Relaxed crystal structures

Pb2Nd2O7 (Fd-3m), relaxed in r2SCAN:
{"group": "Fd-3m", "origin": 2, "cell": {"a": 10.892}, "sites": [["Nd", "16d", 0.5, 0.5, 0.5], ["Pb", "16c", 0, 0, 0], ["O", "48f", 0.3419, 0.125, 0.125], ["O", "8b", 0.375, 0.375, 0.375]]}

Nd2Ge2O7 (P21/c), relaxed in r2SCAN:
{"group": "P2_1/c", "cell": {"a": 6.808, "b": 6.889, "c": 12.959, "beta": 106.45}, "sites": [["Nd", "4e", 0.0276, 0.1047, 0.3628], ["Nd", "4e", 0.3464, 0.1839, 0.1553], ["Ge", "4e", 0.2088, 0.5703, 0.388], ["Ge", "4e", 0.4002, 0.6763, 0.0854], ["O", "4e", 1.0014, 0.7259, 0.3287], ["O", "4e", 0.1594, 0.1185, 0.9638], ["O", "4e", 0.2191, 0.0135, 0.5467], ["O", "4e", 0.3018, 0.5012, 0.2803], ["O", "4e", 0.2799, 0.6608, 0.6502], ["O", "4e", 0.3682, 0.0846, 0.3383], ["O", "4e", 0.4192, 0.7132, 0.4639]]}

Lu2Ge2O7 (P41212), relaxed in r2SCAN:
{"group": "P4_12_12", "cell": {"a": 6.725, "c": 12.235}, "sites": [["Lu", "8b", 0.8729, 0.3559, 0.1357], ["Ge", "8b", 0.899, 0.1497, 0.6178], ["O", "4a", 0.3044, 0.3044, 0], ["O", "8b", 0.0784, 0.9639, 0.621], ["O", "8b", 0.0646, 0.3376, 0.5707], ["O", "8b", 0.6784, 0.143, 0.5438]]}

Dy2Ge2O7 (P21/c), relaxed in r2SCAN:
{"group": "P2_1/c", "cell": {"a": 6.635, "b": 6.714, "c": 12.47, "beta": 105.01}, "sites": [["Dy", "4e", 0.0252, 0.1112, 0.3661], ["Dy", "4e", 0.3249, 0.176, 0.15], ["Ge", "4e", 0.2171, 0.5761, 0.3829], ["Ge", "4e", 0.4052, 0.6719, 0.0878], ["O", "4e", 0.0039, 0.7339, 0.3232], ["O", "4e", 0.1595, 0.118, 0.9599], ["O", "4e", 0.2165, 0.0196, 0.5453], ["O", "4e", 0.3179, 0.508, 0.272], ["O", "4e", 0.2609, 0.6553, 0.6406], ["O", "4e", 0.3544, 0.0938, 0.3338], ["O", "4e", 0.4306, 0.7207, 0.46]]}

Dy2Ge2O7 (P21/c), no spin, relaxed in r2SCAN:
{"group": "P2_1/c", "cell": {"a": 6.634, "b": 6.714, "c": 12.47, "beta": 105.01}, "sites": [["Dy", "4e", 0.0251, 0.1112, 0.366], ["Dy", "4e", 0.3249, 0.176, 0.15], ["Ge", "4e", 0.2171, 0.5761, 0.383], ["Ge", "4e", 0.4052, 0.6719, 0.0878], ["O", "4e", 0.0039, 0.7339, 0.3232], ["O", "4e", 0.1595, 0.118, 0.9599], ["O", "4e", 0.2165, 0.0196, 0.5453], ["O", "4e", 0.3179, 0.508, 0.272], ["O", "4e", 0.2609, 0.6553, 0.6406], ["O", "4e", 0.3544, 0.0938, 0.3338], ["O", "4e", 0.4306, 0.7207, 0.46]]}

Ac2Ge2O7 (Cmc21), relaxed in r2SCAN:
{"group": "Cmc2_1", "cell": {"a": 3.831, "b": 25.752, "c": 5.874}, "sites": [["Ac", "4a", 0, 0.5523, 0.25], ["Ac", "4a", 0, 0.6975, 0.9282], ["Ge", "4a", 0, 0.0658, 0.7668], ["Ge", "4a", 0, 0.165, 0.3998], ["O", "4a", 0, 0.5539, 0.7246], ["O", "4a", 0, 0.0067, 0.9361], ["O", "4a", 0, 0.1127, 0.9863], ["O", "4a", 0, 0.0954, 0.4808], ["O", "4a", 0, 0.202, 0.6482], ["O", "4a", 0, 0.215, 0.1898], ["O", "4a", 0, 0.6529, 0.3378]]}

Sm2Ge2O7 (P21/c), relaxed in r2SCAN:
{"group": "P2_1/c", "cell": {"a": 6.741, "b": 6.824, "c": 12.78, "beta": 105.93}, "sites": [["Sm", "4e", 0.026, 0.107, 0.364], ["Sm", "4e", 0.3376, 0.1802, 0.1531], ["Ge", "4e", 0.2122, 0.5726, 0.3858], ["Ge", "4e", 0.4021, 0.6747, 0.0859], ["O", "4e", 0.0026, 0.7292, 0.3264], ["O", "4e", 0.1596, 0.1182, 0.9619], ["O", "4e", 0.2187, 0.0163, 0.5462], ["O", "4e", 0.3081, 0.5048, 0.2768], ["O", "4e", 0.2712, 0.6584, 0.6455], ["O", "4e", 0.3629, 0.0888, 0.3364], ["O", "4e", 0.4236, 0.7164, 0.4622]]}
